Relaxed structures from a DFT study of an adlayer of atomic Si on Ni(111)

They can include metastable forms and reference structures, such as a clean host or a free molecule. Learned potentials proposed many of the starting structures, and made any amorphous part.

A slab (Ni64Si12, net moment 32.3 μB), relaxed in rev-vdW-DF2 with the first 32 atoms held:
76
Lattice="9.8909 0 0 -4.9455 8.5658 0 0 0 22.5" pbc="T T F"
Ni 0 0 6
Ni 2.473 0 6
Ni 4.946 0 6
Ni 7.418 0 6
Ni -1.236 2.141 6
Ni 1.236 2.141 6
Ni 3.709 2.141 6
Ni 6.182 2.141 6
Ni -2.473 4.283 6
Ni 0 4.283 6
Ni 2.473 4.283 6
Ni 4.946 4.283 6
Ni -3.709 6.424 6
Ni -1.236 6.424 6
Ni 1.236 6.424 6
Ni 3.709 6.424 6
Ni 0 1.428 8.019
Ni 2.473 1.428 8.019
Ni 4.946 1.428 8.019
Ni 7.418 1.428 8.019
Ni -1.236 3.569 8.019
Ni 1.236 3.569 8.019
Ni 3.709 3.569 8.019
Ni 6.182 3.569 8.019
Ni -2.473 5.71 8.019
Ni 0 5.71 8.019
Ni 2.473 5.71 8.019
Ni 4.946 5.71 8.019
Ni -3.709 7.852 8.019
Ni -1.236 7.852 8.019
Ni 1.236 7.852 8.019
Ni 3.709 7.852 8.019
Ni 1.253 0.716 10
Ni 3.726 0.705 10.044
Ni 8.656 0.723 10.004
Ni 2.487 2.83 10.018
Ni 0.005 2.855 10.033
Ni -1.227 5.004 10.049
Ni 1.233 5.003 10.007
Ni 3.728 4.995 10.008
Ni 6.187 4.983 10.029
Ni -2.452 7.118 10.049
Ni 2.48 7.138 10.024
Ni 4.96 7.126 10.012
Ni 6.184 0.72 10.07
Ni 4.955 2.837 10.081
Ni 7.405 2.837 10.054
Ni 0.001 7.137 10.065
Ni 2.491 4.269 11.945
Ni -2.459 4.271 12.034
Ni -2.489 8.546 12.031
Ni -4.935 8.557 11.967
Ni -1.232 2.147 12.078
Ni 1.248 2.115 12.083
Ni 0.039 4.281 12.072
Ni 4.939 4.266 12.086
Ni -3.691 6.396 12.081
Ni 1.278 6.42 12.08
Ni 3.726 6.423 12.065
Ni 0.022 8.546 12.142
Ni 2.519 8.555 12.051
Ni 3.698 2.101 12.154
Ni -1.219 6.417 12.268
Ni 6.19 2.123 12.35
Si 8.863 0.668 13.912
Si 2.455 3.087 13.903
Si 2.483 5.533 13.877
Si -3.864 7.924 13.899
Si 0.045 2.803 13.999
Si 6.288 3.867 14.007
Si -1.296 4.774 13.99
Si 4.906 5.808 13.995
Si -1.473 8.43 14.037
Si 6.448 0.317 14.052
Si 0.262 6.711 14.159
Si 4.689 2.018 14.281

A slab (Ni64Si12, net moment 32.2 μB), relaxed in rev-vdW-DF2 with the first 32 atoms held:
76
Lattice="9.8909 0 0 -4.9455 8.5658 0 0 0 22.5" pbc="T T F"
Ni 0 0 6
Ni 2.473 0 6
Ni 4.946 0 6
Ni 7.418 0 6
Ni -1.236 2.141 6
Ni 1.236 2.141 6
Ni 3.709 2.141 6
Ni 6.182 2.141 6
Ni -2.473 4.283 6
Ni 0 4.283 6
Ni 2.473 4.283 6
Ni 4.946 4.283 6
Ni -3.709 6.424 6
Ni -1.236 6.424 6
Ni 1.236 6.424 6
Ni 3.709 6.424 6
Ni 0 1.428 8.019
Ni 2.473 1.428 8.019
Ni 4.946 1.428 8.019
Ni 7.418 1.428 8.019
Ni -1.236 3.569 8.019
Ni 1.236 3.569 8.019
Ni 3.709 3.569 8.019
Ni 6.182 3.569 8.019
Ni -2.473 5.71 8.019
Ni 0 5.71 8.019
Ni 2.473 5.71 8.019
Ni 4.946 5.71 8.019
Ni -3.709 7.852 8.019
Ni -1.236 7.852 8.019
Ni 1.236 7.852 8.019
Ni 3.709 7.852 8.019
Ni 1.23 0.714 10.007
Ni 3.737 0.715 10.017
Ni 6.198 0.704 10.044
Ni -0.002 2.844 10.05
Ni 4.952 2.84 10
Ni 7.446 2.848 10.049
Ni 2.475 2.851 10.033
Ni -1.222 4.999 10.029
Ni 3.702 4.99 10.004
Ni 6.2 4.99 10.012
Ni -2.462 7.123 10.008
Ni 4.949 7.132 10.024
Ni 8.656 0.714 10.066
Ni 1.246 5.016 10.054
Ni 0.021 7.138 10.08
Ni 2.468 7.134 10.07
Ni -2.451 8.557 11.946
Ni 6.191 2.166 12.032
Ni 0.017 4.278 12.034
Ni 4.959 4.278 11.967
Ni 4.974 0.029 12.15
Ni 1.258 2.109 12.073
Ni 3.738 2.144 12.082
Ni -2.439 4.281 12.081
Ni 2.471 4.276 12.078
Ni -3.699 6.411 12.066
Ni -1.224 6.439 12.086
Ni 3.742 6.39 12.05
Ni -4.921 8.532 12.083
Ni 2.501 8.558 12.143
Ni -1.221 2.13 12.271
Ni 1.257 6.427 12.344
Si 3.503 0.614 13.903
Si 6.044 3.671 13.899
Si 3.854 4.841 13.912
Si -3.547 7.933 13.878
Si 6.808 1.35 14.04
Si 2.543 2.843 13.999
Si 0.165 3.02 13.991
Si -0.2 5.474 14.006
Si -2.573 5.698 13.996
Si 2.954 7.109 14.051
Si 9.162 0.702 14.163
Si 0.604 7.783 14.275

A slab (Ni64Si13, net moment 32 μB), relaxed in rev-vdW-DF2 with the first 32 atoms held:
77
Lattice="9.8909 0 0 -4.9455 8.5658 0 0 0 22.5" pbc="T T F"
Ni 0 0 6
Ni 2.473 0 6
Ni 4.946 0 6
Ni 7.418 0 6
Ni -1.236 2.141 6
Ni 1.236 2.141 6
Ni 3.709 2.141 6
Ni 6.182 2.141 6
Ni -2.473 4.283 6
Ni 0 4.283 6
Ni 2.473 4.283 6
Ni 4.946 4.283 6
Ni -3.709 6.424 6
Ni -1.236 6.424 6
Ni 1.236 6.424 6
Ni 3.709 6.424 6
Ni 0 1.428 8.019
Ni 2.473 1.428 8.019
Ni 4.946 1.428 8.019
Ni 7.418 1.428 8.019
Ni -1.236 3.569 8.019
Ni 1.236 3.569 8.019
Ni 3.709 3.569 8.019
Ni 6.182 3.569 8.019
Ni -2.473 5.71 8.019
Ni 0 5.71 8.019
Ni 2.473 5.71 8.019
Ni 4.946 5.71 8.019
Ni -3.709 7.852 8.019
Ni -1.236 7.852 8.019
Ni 1.236 7.852 8.019
Ni 3.709 7.852 8.019
Ni 1.251 0.697 10.006
Ni 8.653 0.7 10.032
Ni 4.963 2.844 10.042
Ni 7.415 2.838 10.038
Ni -0.002 2.865 9.993
Ni 2.484 2.871 10.006
Ni -1.233 4.995 10.017
Ni 3.714 4.979 10.043
Ni 6.185 4.98 10.02
Ni -2.462 7.136 10.019
Ni 4.949 7.125 10.008
Ni 3.727 0.696 10.06
Ni 6.178 0.708 10.103
Ni 1.244 5.013 10.056
Ni 2.472 7.139 10.058
Ni 0.027 7.158 10.067
Ni 1.234 2.13 11.947
Ni -1.195 2.134 12.032
Ni 3.691 2.151 12.019
Ni -3.688 6.39 12.021
Ni -1.212 6.425 12.011
Ni 3.74 6.409 12.039
Ni 4.962 8.523 12.034
Ni -2.451 4.266 12.053
Ni 0.002 4.266 12.06
Ni 2.479 4.292 12.138
Ni 4.961 4.26 12.105
Ni -2.461 8.556 12.103
Ni 2.515 8.559 12.136
Ni 6.194 2.13 12.207
Ni 1.239 6.441 12.191
Ni 4.939 0.018 12.369
Si 0.248 1.369 13.888
Si 2.324 2.651 13.887
Si -1.332 5.075 13.894
Si 7.769 1.633 14.037
Si 4.607 1.826 14.048
Si 4.981 5.664 13.96
Si -1.398 7.56 14.014
Si -3.782 7.739 13.958
Si 6.38 3.663 14.062
Si 1.047 4.634 14.087
Si 2.699 6.261 14.089
Si 1.494 8.23 14.193
Si 4.726 0.135 15.758

A slab (Ni64Si13, net moment 30.8 μB), relaxed in rev-vdW-DF2 with the first 32 atoms held:
77
Lattice="9.8909 0 0 -4.9455 8.5658 0 0 0 22.5" pbc="T T F"
Ni 0 0 6
Ni 2.473 0 6
Ni 4.946 0 6
Ni 7.418 0 6
Ni -1.236 2.141 6
Ni 1.236 2.141 6
Ni 3.709 2.141 6
Ni 6.182 2.141 6
Ni -2.473 4.283 6
Ni 0 4.283 6
Ni 2.473 4.283 6
Ni 4.946 4.283 6
Ni -3.709 6.424 6
Ni -1.236 6.424 6
Ni 1.236 6.424 6
Ni 3.709 6.424 6
Ni 0 1.428 8.019
Ni 2.473 1.428 8.019
Ni 4.946 1.428 8.019
Ni 7.418 1.428 8.019
Ni -1.236 3.569 8.019
Ni 1.236 3.569 8.019
Ni 3.709 3.569 8.019
Ni 6.182 3.569 8.019
Ni -2.473 5.71 8.019
Ni 0 5.71 8.019
Ni 2.473 5.71 8.019
Ni 4.946 5.71 8.019
Ni -3.709 7.852 8.019
Ni -1.236 7.852 8.019
Ni 1.236 7.852 8.019
Ni 3.709 7.852 8.019
Ni 1.247 0.704 10.028
Ni 3.718 0.68 10.046
Ni 8.657 0.711 10.024
Ni 7.424 2.838 10.034
Ni 0.017 2.868 10.034
Ni 2.488 2.852 10.003
Ni 4.973 2.858 10.026
Ni -1.213 4.983 10.036
Ni 3.716 4.993 10.023
Ni 6.19 4.996 10.021
Ni -2.469 7.13 10.033
Ni 2.469 7.13 10.024
Ni 4.95 7.137 10.028
Ni 6.165 0.712 10.088
Ni 1.231 4.991 10.05
Ni 0.014 7.147 10.061
Ni 1.276 2.125 12.041
Ni 3.764 2.107 11.975
Ni -1.186 2.157 12.049
Ni -2.455 4.274 12.013
Ni 2.501 4.277 12.047
Ni -1.219 6.405 12.029
Ni 4.954 4.292 12.075
Ni 1.242 6.406 12.099
Ni 3.715 6.432 12.055
Ni 6.178 6.418 12.083
Ni 2.498 8.542 12.051
Ni -2.477 8.554 12.113
Ni 4.94 8.563 12.071
Ni 6.224 2.142 12.211
Ni 0.035 4.267 12.291
Ni -0.018 8.547 12.362
Si 2.614 2.796 13.783
Si 7.669 1.324 13.905
Si -1.515 5.087 13.924
Si 0.186 1.619 13.975
Si 4.799 1.778 14.027
Si 6.271 3.792 13.994
Si 2.409 5.497 13.985
Si 4.823 5.759 13.993
Si -1.535 7.531 14.011
Si 1.516 7.746 13.975
Si -3.91 7.888 14.014
Si 0.521 4.006 14.612
Si -0.053 8.533 15.596

A slab (Ni64Si13, net moment 32.2 μB), relaxed in rev-vdW-DF2 with the first 32 atoms held:
77
Lattice="9.8909 0 0 -4.9455 8.5658 0 0 0 22.5" pbc="T T F"
Ni 0 0 6
Ni 2.473 0 6
Ni 4.946 0 6
Ni 7.418 0 6
Ni -1.236 2.141 6
Ni 1.236 2.141 6
Ni 3.709 2.141 6
Ni 6.182 2.141 6
Ni -2.473 4.283 6
Ni 0 4.283 6
Ni 2.473 4.283 6
Ni 4.946 4.283 6
Ni -3.709 6.424 6
Ni -1.236 6.424 6
Ni 1.236 6.424 6
Ni 3.709 6.424 6
Ni 0 1.428 8.019
Ni 2.473 1.428 8.019
Ni 4.946 1.428 8.019
Ni 7.418 1.428 8.019
Ni -1.236 3.569 8.019
Ni 1.236 3.569 8.019
Ni 3.709 3.569 8.019
Ni 6.182 3.569 8.019
Ni -2.473 5.71 8.019
Ni 0 5.71 8.019
Ni 2.473 5.71 8.019
Ni 4.946 5.71 8.019
Ni -3.709 7.852 8.019
Ni -1.236 7.852 8.019
Ni 1.236 7.852 8.019
Ni 3.709 7.852 8.019
Ni 1.254 0.694 10.009
Ni 8.658 0.704 10.03
Ni -0.01 2.857 9.998
Ni 2.492 2.862 9.996
Ni 1.234 5.004 10.023
Ni 3.72 4.978 9.995
Ni 6.208 4.984 10.046
Ni -2.454 7.139 10.026
Ni 2.468 7.14 10.009
Ni 4.965 7.133 10.002
Ni 3.732 0.705 10.073
Ni 6.174 0.716 10.115
Ni 4.968 2.843 10.052
Ni 7.409 2.85 10.087
Ni -1.248 4.982 10.053
Ni 0.009 7.161 10.055
Ni 1.256 2.132 11.93
Ni 2.491 4.307 12.043
Ni 4.953 4.299 12.044
Ni -3.663 6.419 12.048
Ni -1.207 6.415 12.035
Ni 3.741 6.409 11.952
Ni 2.511 0.004 12.112
Ni -1.201 2.11 12.061
Ni 3.7 2.17 12.059
Ni 0.022 4.256 12.061
Ni 1.236 6.442 12.073
Ni -4.913 8.544 12.062
Ni 2.524 8.536 12.083
Ni 6.191 2.124 12.281
Ni 7.429 4.258 12.299
Ni 4.956 0.029 12.415
Si 0.199 1.496 13.867
Si 2.206 2.857 13.873
Si 4.872 5.911 13.901
Si 2.685 6.952 13.904
Si 1.286 5.039 13.989
Si -1.096 5.108 13.985
Si -1.35 7.549 14.031
Si -3.716 7.877 14.002
Si 6.682 0.586 14.116
Si 5.745 3.728 14.122
Si 4.328 1.834 14.206
Si 7.95 2.725 14.176
Si 4.911 0.108 15.69

A slab (Ni64Si13, net moment 31 μB), relaxed in rev-vdW-DF2 with the first 32 atoms held:
77
Lattice="9.8909 0 0 -4.9455 8.5658 0 0 0 22.5" pbc="T T F"
Ni 0 0 6
Ni 2.473 0 6
Ni 4.946 0 6
Ni 7.418 0 6
Ni -1.236 2.141 6
Ni 1.236 2.141 6
Ni 3.709 2.141 6
Ni 6.182 2.141 6
Ni -2.473 4.283 6
Ni 0 4.283 6
Ni 2.473 4.283 6
Ni 4.946 4.283 6
Ni -3.709 6.424 6
Ni -1.236 6.424 6
Ni 1.236 6.424 6
Ni 3.709 6.424 6
Ni 0 1.428 8.019
Ni 2.473 1.428 8.019
Ni 4.946 1.428 8.019
Ni 7.418 1.428 8.019
Ni -1.236 3.569 8.019
Ni 1.236 3.569 8.019
Ni 3.709 3.569 8.019
Ni 6.182 3.569 8.019
Ni -2.473 5.71 8.019
Ni 0 5.71 8.019
Ni 2.473 5.71 8.019
Ni 4.946 5.71 8.019
Ni -3.709 7.852 8.019
Ni -1.236 7.852 8.019
Ni 1.236 7.852 8.019
Ni 3.709 7.852 8.019
Ni 1.246 0.713 10.011
Ni 3.744 0.698 10.042
Ni 8.645 0.704 10.025
Ni 2.479 2.837 10.002
Ni 7.41 2.84 10.02
Ni 0.02 2.858 10.021
Ni 4.963 2.85 10.045
Ni -1.232 4.989 10.011
Ni 1.236 5.007 10.013
Ni 3.72 4.997 10.018
Ni 6.181 5.001 10.042
Ni -2.472 7.124 10.02
Ni 4.957 7.123 10.035
Ni 6.18 0.706 10.144
Ni 2.477 7.148 10.059
Ni 0.017 7.156 10.069
Ni 3.71 2.132 12.02
Ni -1.205 2.158 11.999
Ni 2.475 4.246 11.967
Ni 7.414 4.272 12.018
Ni -1.212 6.413 12.024
Ni -2.442 8.549 11.999
Ni -4.928 8.556 12
Ni 1.236 2.116 12.139
Ni 0.01 4.312 12.081
Ni 4.95 4.288 12.1
Ni 1.251 6.395 12.097
Ni 3.732 6.415 12.089
Ni 7.459 0.015 12.232
Ni 6.198 2.147 12.224
Ni -3.681 6.428 12.196
Ni -0.01 8.556 12.51
Si 1.29 0.484 13.878
Si 2.463 2.902 13.938
Si -0.071 2.985 13.95
Si -1.43 5.068 13.897
Si 2.457 5.34 13.93
Si -1.713 7.524 13.95
Si 7.733 1.635 13.992
Si 4.701 1.915 14.041
Si 6.301 3.79 14.041
Si 4.861 5.724 14.028
Si 1.508 7.541 14.049
Si 4.024 7.997 14.043
Si -0.129 8.542 15.425

A slab (Ni64Si13, net moment 30.1 μB), relaxed in rev-vdW-DF2 with the first 32 atoms held:
77
Lattice="9.8909 0 0 -4.9455 8.5658 0 0 0 22.5" pbc="T T F"
Ni 0 0 6
Ni 2.473 0 6
Ni 4.946 0 6
Ni 7.418 0 6
Ni -1.236 2.141 6
Ni 1.236 2.141 6
Ni 3.709 2.141 6
Ni 6.182 2.141 6
Ni -2.473 4.283 6
Ni 0 4.283 6
Ni 2.473 4.283 6
Ni 4.946 4.283 6
Ni -3.709 6.424 6
Ni -1.236 6.424 6
Ni 1.236 6.424 6
Ni 3.709 6.424 6
Ni 0 1.428 8.019
Ni 2.473 1.428 8.019
Ni 4.946 1.428 8.019
Ni 7.418 1.428 8.019
Ni -1.236 3.569 8.019
Ni 1.236 3.569 8.019
Ni 3.709 3.569 8.019
Ni 6.182 3.569 8.019
Ni -2.473 5.71 8.019
Ni 0 5.71 8.019
Ni 2.473 5.71 8.019
Ni 4.946 5.71 8.019
Ni -3.709 7.852 8.019
Ni -1.236 7.852 8.019
Ni 1.236 7.852 8.019
Ni 3.709 7.852 8.019
Ni 6.178 0.695 10.023
Ni 8.661 0.695 10.02
Ni 0.024 2.849 10.023
Ni 4.942 2.858 10.016
Ni 7.426 2.85 9.975
Ni -1.214 5 10.021
Ni 1.248 4.996 10.045
Ni 3.713 4.992 10.042
Ni 6.184 5.007 10.02
Ni 2.483 7.129 10.042
Ni 1.24 0.709 10.057
Ni 3.719 0.711 10.056
Ni 2.477 2.845 10.058
Ni -2.461 7.129 10.056
Ni 0.006 7.138 10.063
Ni 4.96 7.135 10.057
Ni -1.234 2.139 11.979
Ni 6.205 2.139 11.975
Ni -2.454 4.263 11.971
Ni 9.875 0 12.142
Ni 3.741 2.156 12.125
Ni 0.022 4.255 12.087
Ni 2.484 4.295 12.11
Ni 4.977 4.284 12.081
Ni 1.272 6.415 12.107
Ni 3.709 6.398 12.101
Ni -2.46 8.554 12.104
Ni 2.467 8.563 12.085
Ni 4.945 0.002 12.188
Ni 1.247 2.119 12.178
Ni -3.686 6.419 12.163
Ni -1.213 6.389 12.153
Si 7.43 2.853 13.817
Si 2.642 1.402 14.043
Si -0.327 1.598 14.006
Si 5.282 1.649 14.007
Si 1.29 3.535 14.04
Si 3.742 3.692 13.994
Si -2.462 5.319 13.999
Si 0.135 5.625 13.974
Si 4.948 5.735 14.037
Si 1.221 7.835 14.035
Si 3.607 7.787 13.977
Si -1.318 7.722 14.073
Si -3.754 7.957 14.053

A slab (Ni64Si13, net moment 31.5 μB), relaxed in rev-vdW-DF2 with the first 32 atoms held:
77
Lattice="9.8909 0 0 -4.9455 8.5658 0 0 0 22.5" pbc="T T F"
Ni 0 0 6
Ni 2.473 0 6
Ni 4.946 0 6
Ni 7.418 0 6
Ni -1.236 2.141 6
Ni 1.236 2.141 6
Ni 3.709 2.141 6
Ni 6.182 2.141 6
Ni -2.473 4.283 6
Ni 0 4.283 6
Ni 2.473 4.283 6
Ni 4.946 4.283 6
Ni -3.709 6.424 6
Ni -1.236 6.424 6
Ni 1.236 6.424 6
Ni 3.709 6.424 6
Ni 0 1.428 8.019
Ni 2.473 1.428 8.019
Ni 4.946 1.428 8.019
Ni 7.418 1.428 8.019
Ni -1.236 3.569 8.019
Ni 1.236 3.569 8.019
Ni 3.709 3.569 8.019
Ni 6.182 3.569 8.019
Ni -2.473 5.71 8.019
Ni 0 5.71 8.019
Ni 2.473 5.71 8.019
Ni 4.946 5.71 8.019
Ni -3.709 7.852 8.019
Ni -1.236 7.852 8.019
Ni 1.236 7.852 8.019
Ni 3.709 7.852 8.019
Ni 1.262 0.7 10.019
Ni 8.661 0.704 10.015
Ni 2.492 2.847 10.032
Ni 7.414 2.842 10.01
Ni -0.006 2.858 10.005
Ni -1.224 5 10.001
Ni 1.243 4.998 10.045
Ni 3.711 4.984 10.037
Ni 6.176 4.992 10.021
Ni -2.46 7.144 10.039
Ni 2.478 7.13 10.031
Ni 4.959 7.13 10.017
Ni 3.725 0.698 10.111
Ni 6.17 0.708 10.065
Ni 4.944 2.842 10.057
Ni 0.021 7.154 10.062
Ni 1.211 2.148 11.979
Ni -2.452 4.279 11.98
Ni -1.199 6.411 12.027
Ni 3.753 6.425 12.043
Ni -4.919 8.546 12.031
Ni 2.49 8.56 12.041
Ni 6.218 2.143 12.098
Ni 8.64 2.123 12.051
Ni 0.016 4.285 12.077
Ni 2.456 4.261 12.086
Ni 4.938 4.27 12.113
Ni -3.682 6.409 12.071
Ni 1.263 6.417 12.133
Ni 3.703 2.113 12.185
Ni -2.463 8.561 12.211
Ni 0.032 8.547 12.379
Si 8.707 0.597 13.879
Si -0.088 2.833 13.901
Si -1.298 4.964 13.893
Si 2.572 5.668 13.921
Si 1.996 1.578 14.017
Si 6.427 3.758 13.951
Si 4.998 5.74 13.985
Si -1.401 7.423 14.044
Si 5.139 1.711 14.053
Si 3.456 3.46 14.078
Si -3.846 7.887 14.051
Si 1.633 7.852 14.055
Si 0.022 8.527 15.664

A slab (Ni64Si14, net moment 29.5 μB), relaxed in rev-vdW-DF2 with the first 32 atoms held:
78
Lattice="9.8909 0 0 -4.9455 8.5658 0 0 0 22.5" pbc="T T F"
Ni 0 0 6
Ni 2.473 0 6
Ni 4.946 0 6
Ni 7.418 0 6
Ni -1.236 2.141 6
Ni 1.236 2.141 6
Ni 3.709 2.141 6
Ni 6.182 2.141 6
Ni -2.473 4.283 6
Ni 0 4.283 6
Ni 2.473 4.283 6
Ni 4.946 4.283 6
Ni -3.709 6.424 6
Ni -1.236 6.424 6
Ni 1.236 6.424 6
Ni 3.709 6.424 6
Ni 0 1.428 8.019
Ni 2.473 1.428 8.019
Ni 4.946 1.428 8.019
Ni 7.418 1.428 8.019
Ni -1.236 3.569 8.019
Ni 1.236 3.569 8.019
Ni 3.709 3.569 8.019
Ni 6.182 3.569 8.019
Ni -2.473 5.71 8.019
Ni 0 5.71 8.019
Ni 2.473 5.71 8.019
Ni 4.946 5.71 8.019
Ni -3.709 7.852 8.019
Ni -1.236 7.852 8.019
Ni 1.236 7.852 8.019
Ni 3.709 7.852 8.019
Ni 1.244 0.71 10.048
Ni 6.187 0.689 10.02
Ni 8.664 0.69 10.02
Ni 7.428 2.849 9.965
Ni 0.025 2.859 10.02
Ni 4.938 2.858 10.02
Ni -1.212 5.004 10.019
Ni 6.176 5.003 10.021
Ni 3.718 0.71 10.051
Ni 2.482 2.851 10.06
Ni 1.253 4.996 10.061
Ni 3.712 4.995 10.063
Ni -2.465 7.133 10.051
Ni 0.009 7.133 10.06
Ni 2.481 7.124 10.061
Ni 4.954 7.132 10.06
Ni -1.228 2.137 11.962
Ni 6.21 2.14 11.951
Ni -2.457 4.259 11.951
Ni 0.005 0.003 12.135
Ni 4.958 0.007 12.141
Ni 7.428 0.007 12.103
Ni 1.238 2.134 12.139
Ni 3.739 2.134 12.142
Ni 0 4.269 12.103
Ni 4.974 4.268 12.111
Ni -3.687 6.405 12.146
Ni -1.236 6.407 12.137
Ni -2.466 8.562 12.104
Ni 2.486 4.272 12.164
Ni 1.242 6.421 12.163
Ni 3.725 6.418 12.164
Si 7.441 2.842 13.791
Si -0.318 1.611 13.997
Si 5.326 1.636 13.985
Si 1.163 3.539 14.049
Si -2.462 5.277 13.985
Si -0.059 5.647 14.045
Si -1.244 7.845 14.049
Si 1.257 7.934 14.046
Si 3.693 7.932 14.048
Si 2.487 1.415 14.06
Si 3.797 3.537 14.055
Si 2.475 5.709 14.065
Si 5.019 5.655 14.056
Si -3.701 7.863 14.06

A slab (Ni64Si14, net moment 30.7 μB), relaxed in rev-vdW-DF2 with the first 32 atoms held:
78
Lattice="9.8909 0 0 -4.9455 8.5658 0 0 0 22.5" pbc="T T F"
Ni 0 0 6
Ni 2.473 0 6
Ni 4.946 0 6
Ni 7.418 0 6
Ni -1.236 2.141 6
Ni 1.236 2.141 6
Ni 3.709 2.141 6
Ni 6.182 2.141 6
Ni -2.473 4.283 6
Ni 0 4.283 6
Ni 2.473 4.283 6
Ni 4.946 4.283 6
Ni -3.709 6.424 6
Ni -1.236 6.424 6
Ni 1.236 6.424 6
Ni 3.709 6.424 6
Ni 0 1.428 8.019
Ni 2.473 1.428 8.019
Ni 4.946 1.428 8.019
Ni 7.418 1.428 8.019
Ni -1.236 3.569 8.019
Ni 1.236 3.569 8.019
Ni 3.709 3.569 8.019
Ni 6.182 3.569 8.019
Ni -2.473 5.71 8.019
Ni 0 5.71 8.019
Ni 2.473 5.71 8.019
Ni 4.946 5.71 8.019
Ni -3.709 7.852 8.019
Ni -1.236 7.852 8.019
Ni 1.236 7.852 8.019
Ni 3.709 7.852 8.019
Ni 1.223 0.695 9.994
Ni 3.722 0.716 9.997
Ni 6.205 0.704 10.016
Ni -0.01 2.863 10.03
Ni 2.49 2.852 9.994
Ni 4.956 2.853 10.006
Ni 1.226 4.99 10.036
Ni 3.722 5.009 10.017
Ni -2.461 7.112 10.035
Ni -0.003 7.117 10.037
Ni 2.477 7.131 10.046
Ni 8.666 0.714 10.068
Ni 7.44 2.87 10.053
Ni -1.236 4.99 10.117
Ni 6.214 4.993 10.057
Ni 4.962 7.132 10.071
Ni 1.266 2.118 11.947
Ni 2.481 0.008 11.958
Ni 6.197 2.136 12.002
Ni 2.49 4.277 11.995
Ni 4.957 4.286 12.011
Ni 0.012 8.557 12.001
Ni 3.735 2.14 12.105
Ni 1.236 6.409 12.111
Ni 3.707 6.417 12.129
Ni 2.473 8.552 12.121
Ni 0.026 0 12.167
Ni 8.656 2.133 12.165
Ni 0.03 4.244 12.202
Ni -3.697 6.407 12.166
Ni -1.239 6.438 12.234
Ni 7.408 4.263 12.338
Si 5.069 1.329 13.874
Si 2.41 1.397 13.855
Si 3.686 3.677 13.882
Si 7.173 2.55 14.045
Si 0.299 2.592 13.961
Si 1.506 4.85 14.018
Si 2.419 7.106 14.026
Si -0.001 7.428 14.04
Si -2.523 7.542 13.987
Si 8.664 0.674 14.065
Si 5.788 4.894 14.064
Si -1.021 5.062 14.095
Si 4.955 7.127 14.062
Si 7.362 4.223 15.759

A slab (Ni64Si14, net moment 29.9 μB), relaxed in rev-vdW-DF2 with the first 32 atoms held:
78
Lattice="9.8909 0 0 -4.9455 8.5658 0 0 0 22.5" pbc="T T F"
Ni 0 0 6
Ni 2.473 0 6
Ni 4.946 0 6
Ni 7.418 0 6
Ni -1.236 2.141 6
Ni 1.236 2.141 6
Ni 3.709 2.141 6
Ni 6.182 2.141 6
Ni -2.473 4.283 6
Ni 0 4.283 6
Ni 2.473 4.283 6
Ni 4.946 4.283 6
Ni -3.709 6.424 6
Ni -1.236 6.424 6
Ni 1.236 6.424 6
Ni 3.709 6.424 6
Ni 0 1.428 8.019
Ni 2.473 1.428 8.019
Ni 4.946 1.428 8.019
Ni 7.418 1.428 8.019
Ni -1.236 3.569 8.019
Ni 1.236 3.569 8.019
Ni 3.709 3.569 8.019
Ni 6.182 3.569 8.019
Ni -2.473 5.71 8.019
Ni 0 5.71 8.019
Ni 2.473 5.71 8.019
Ni 4.946 5.71 8.019
Ni -3.709 7.852 8.019
Ni -1.236 7.852 8.019
Ni 1.236 7.852 8.019
Ni 3.709 7.852 8.019
Ni 3.718 0.687 10.022
Ni 2.466 2.842 9.989
Ni 4.972 2.84 9.989
Ni 1.228 5.002 10.022
Ni 3.717 5.009 9.989
Ni 6.21 5.002 10.022
Ni 1.242 0.702 10.054
Ni 6.196 0.704 10.057
Ni 8.664 0.708 10.063
Ni 0.003 2.847 10.053
Ni 7.434 2.848 10.057
Ni -1.228 4.989 10.052
Ni -2.463 7.133 10.052
Ni 0.011 7.134 10.052
Ni 2.481 7.139 10.054
Ni 4.958 7.139 10.054
Ni 3.722 2.148 11.95
Ni 2.495 4.27 11.961
Ni 4.946 4.269 11.95
Ni 4.949 0.004 12.145
Ni 1.27 2.14 12.105
Ni 6.178 2.144 12.118
Ni 0.027 4.277 12.134
Ni 7.418 4.279 12.147
Ni -3.694 6.401 12.137
Ni -1.217 6.413 12.109
Ni 1.254 6.405 12.136
Ni 3.725 6.396 12.105
Ni -2.445 8.562 12.139
Ni -1.221 2.14 12.16
Ni -4.923 8.552 12.158
Ni 2.481 8.554 12.16
Si 3.715 3.566 13.788
Si 1.324 0.76 14.043
Si 3.727 1.126 13.983
Si 0.1 2.867 14.045
Si 1.572 4.803 13.988
Si 5.833 4.776 13.983
Si 2.509 7.047 14.046
Si 4.945 7.039 14.041
Si 8.681 0.699 14.057
Si 6.138 0.756 14.057
Si 7.361 2.873 14.058
Si -1.212 4.994 14.063
Si -2.448 7.116 14.054
Si 0.008 7.127 14.063
